Relaxed crystal structures

MnZrSe3 (P4/nmm), relaxed in r2SCAN+rVV10:
{"group": "P4/nmm", "origin": 2, "cell": {"a": 4.798, "c": 10.115}, "sites": [["Mn", "2c", 0.25, 0.25, 0.4169], ["Zr", "2a", 0.75, 0.25, 0], ["Se", "2b", 0.75, 0.25, 0.5], ["Se", "2c", 0.25, 0.25, 0.1676], ["Se", "2c", 0.25, 0.25, 0.8589]]}

MnZrSe3 (R-3), relaxed in r2SCAN+rVV10:
{"group": "R-3", "cell": {"a": 6.666, "c": 18.278}, "sites": [["Mn", "6c", 0, 0, 0.3461], ["Zr", "6c", 0, 0, 0.1592], ["Se", "18f", 0.3214, 0.006, 0.2516]]}

MnZrSe3 (Fddd), relaxed in r2SCAN+rVV10:
{"group": "Fddd", "origin": 2, "cell": {"a": 10.9, "b": 7.613, "c": 22.667}, "sites": [["Zr", "16g", 0.125, 0.125, 0.0414], ["Mn", "16g", 0.125, 0.125, 0.3716], ["Se", "16f", 0.125, 0.3745, 0.125], ["Se", "32h", 0.1218, 0.3779, 0.2918]]}

MnZrSe3 (P-31m), relaxed in r2SCAN+rVV10:
{"group": "P-31m", "cell": {"a": 6.557, "c": 6.16}, "sites": [["Mn", "1a", 0, 0, 0], ["Mn", "1b", 0, 0, 0.5], ["Zr", "2c", "1/3", "2/3", 0], ["Se", "6k", 0.3359, 0, 0.2547]]}

MnZrSe3 (Pnma), relaxed in r2SCAN+rVV10:
{"group": "Pnma", "cell": {"a": 6.233, "b": 3.783, "c": 19.63}, "sites": [["Zr", "4c", 0.0045, 0.25, 0.0836], ["Mn", "4c", 0.0037, 0.75, 0.2474], ["Se", "4c", 0.2563, 0.75, 0.1385], ["Se", "4c", 0.2483, 0.25, 0.9708], ["Se", "4c", 0.2496, 0.25, 0.3047]]}

MnZrSe3 (P21/m), relaxed in r2SCAN+rVV10:
{"group": "P2_1/m", "cell": {"a": 6.223, "b": 3.789, "c": 78.724, "beta": 89.94}, "sites": [["Zr", "2e", -0.0003, 0.25, 0.0208], ["Zr", "2e", -0.0009, 0.75, 0.0625], ["Zr", "2e", -0.0015, 0.25, 0.1041], ["Zr", "2e", -0.0022, 0.75, 0.1458], ["Zr", "2e", -0.0028, 0.25, 0.1874], ["Zr", "2e", -0.003, 0.75, 0.2291], ["Zr", "2e", -0.0015, 0.25, 0.2707], ["Zr", "2e", 0.0019, 0.75, 0.3124], ["Mn", "2e", 0.0003, 0.25, 0.3534], ["Mn", "2e", 0.5016, 0.25, 0.3541], ["Mn", "2e", 0.001, 0.75, 0.3956], ["Mn", "2e", 0.5013, 0.75, 0.3957], ["Mn", "2e", 0.0005, 0.25, 0.4374], ["Mn", "2e", 0.5005, 0.25, 0.4374], ["Mn", "2e", 0.0002, 0.75, 0.4791], ["Mn", "2e", 0.5002, 0.75, 0.4791], ["Se", "2e", 0.2519, 0.75, 0.0347], ["Se", "2e", 0.7476, 0.75, 0.0069], ["Se", "2e", 0.2513, 0.25, 0.0764], ["Se", "2e", 0.747, 0.25, 0.0486], ["Se", "2e", 0.2506, 0.75, 0.118], ["Se", "2e", 0.7464, 0.75, 0.0902], ["Se", "2e", 0.25, 0.25, 0.1597], ["Se", "2e", 0.7457, 0.25, 0.1319], ["Se", "2e", 0.2494, 0.75, 0.2013], ["Se", "2e", 0.7451, 0.75, 0.1736], ["Se", "2e", 0.2498, 0.25, 0.2429], ["Se", "2e", 0.7447, 0.25, 0.2152], ["Se", "2e", 0.2509, 0.75, 0.2845], ["Se", "2e", 0.7454, 0.75, 0.2569], ["Se", "2e", 0.2531, 0.25, 0.3261], ["Se", "2e", 0.7502, 0.25, 0.2987], ["Se", "2e", 0.2524, 0.75, 0.3678], ["Se", "2e", 0.7453, 0.75, 0.3402], ["Se", "2e", 0.2504, 0.25, 0.4095], ["Se", "2e", 0.7511, 0.25, 0.3817], ["Se", "2e", 0.2505, 0.75, 0.4513], ["Se", "2e", 0.7507, 0.75, 0.4235], ["Se", "2e", 0.2501, 0.25, 0.493], ["Se", "2e", 0.7503, 0.25, 0.4652]]}

MnZrSe3 (P-1), relaxed in r2SCAN+rVV10:
{"group": "P-1", "cell": {"a": 3.839, "b": 6.656, "c": 9.308, "alpha": 87.81, "beta": 87.95, "gamma": 88.65}, "sites": [["Mn", "2i", 0.1922, 0.2184, 0.4719], ["Zr", "2i", 0.2553, 0.5966, 0.8322], ["Se", "2i", 0.2198, 0.5703, 0.3329], ["Se", "2i", 0.2591, 0.2566, 0.0017], ["Se", "2i", 0.2785, 0.9359, 0.6727]]}

MnZrSe3 (P21/m), relaxed in r2SCAN+rVV10:
{"group": "P2_1/m", "cell": {"a": 6.679, "b": 3.818, "c": 9.364, "beta": 78.7}, "sites": [["Zr", "2e", 0.1423, 0.75, 0.835], ["Mn", "2e", 0.7084, 0.25, 0.5269], ["Se", "2e", 0.2428, 0.25, 0.0065], ["Se", "2e", 1.0321, 0.25, 0.6563], ["Se", "2e", 0.5164, 0.75, 0.6758]]}

MnZrSe3 (I41/amd), relaxed in r2SCAN+rVV10:
{"group": "I4_1/amd", "origin": 2, "cell": {"a": 7.787, "c": 32.753}, "sites": [["Mn", "8c", 0, 0, 0], ["Mn", "8e", 0, 0.25, 0.2094], ["Zr", "16h", 0, 0.9813, 0.331], ["Se", "16h", 0, 0.9843, 0.2503], ["Se", "16h", 0, 0.008, 0.0841], ["Se", "16h", 0, 0.0155, 0.4151]]}

MnZrSe3 (P-31c), relaxed in r2SCAN+rVV10:
{"group": "P-31c", "cell": {"a": 6.567, "c": 12.568}, "sites": [["Mn", "2b", 0, 0, 0], ["Mn", "2c", "1/3", "2/3", 0.25], ["Zr", "4f", "1/3", "2/3", 0.9888], ["Se", "12i", 0.3293, -0.009, 0.1247]]}

MnZrSe3 (R3c), relaxed in r2SCAN+rVV10:
{"group": "R3c", "cell": {"a": 6.654, "c": 18.31}, "sites": [["Zr", "6a", 0, 0, 0], ["Mn", "6a", 0, 0, 0.3163], ["Se", "18b", 0.0136, 0.3453, 0.0776]]}

MgZrSe3 (R3c), relaxed in r2SCAN+rVV10:
{"group": "R3c", "cell": {"a": 6.73, "c": 18.353}, "sites": [["Zr", "6a", 0, 0, 0], ["Mg", "6a", 0, 0, 0.312], ["Se", "18b", 0.021, 0.3452, 0.0766]]}

MgZrSe3 (R-3), relaxed in r2SCAN+rVV10:
{"group": "R-3", "cell": {"a": 6.717, "c": 18.404}, "sites": [["Mg", "6c", 0, 0, 0.3483], ["Zr", "6c", 0, 0, 0.1598], ["Se", "18f", 0.3223, 0.0116, 0.251]]}

MnZrSe3 (P21/m), relaxed in r2SCAN+rVV10:
{"group": "P2_1/m", "cell": {"a": 6.495, "b": 3.763, "c": 18.621, "beta": 89.38}, "sites": [["Mn", "2e", 0.2256, 0.25, 0.9909], ["Mn", "2e", 0.2682, 0.25, 0.1516], ["Zr", "2e", 0.258, 0.25, 0.3364], ["Zr", "2e", 0.7517, 0.75, 0.3333], ["Se", "2e", 0.4223, 0.75, 0.0757], ["Se", "2e", 0.9301, 0.25, 0.0838], ["Se", "2e", 0.0922, 0.75, 0.2465], ["Se", "2e", 0.5902, 0.25, 0.2458], ["Se", "2e", 0.4206, 0.75, 0.4201], ["Se", "2e", 0.9172, 0.25, 0.418]]}

MnZrSe3 (P21/m), relaxed in r2SCAN+rVV10:
{"group": "P2_1/m", "cell": {"a": 6.228, "b": 3.788, "c": 19.661, "beta": 90.29}, "sites": [["Mn", "2e", -0.0001, 0.25, 0.415], ["Mn", "2e", 0.499, 0.25, 0.4169], ["Zr", "2e", 0.0036, 0.25, 0.7496], ["Zr", "2e", 0.999, 0.25, 0.0834], ["Se", "2e", 0.2476, 0.25, 0.1958], ["Se", "2e", 0.2529, 0.25, 0.8617], ["Se", "2e", 0.2517, 0.25, 0.528], ["Se", "2e", 0.7465, 0.25, 0.6383], ["Se", "2e", 0.7461, 0.25, 0.3053], ["Se", "2e", 0.748, 0.25, 0.9714]]}
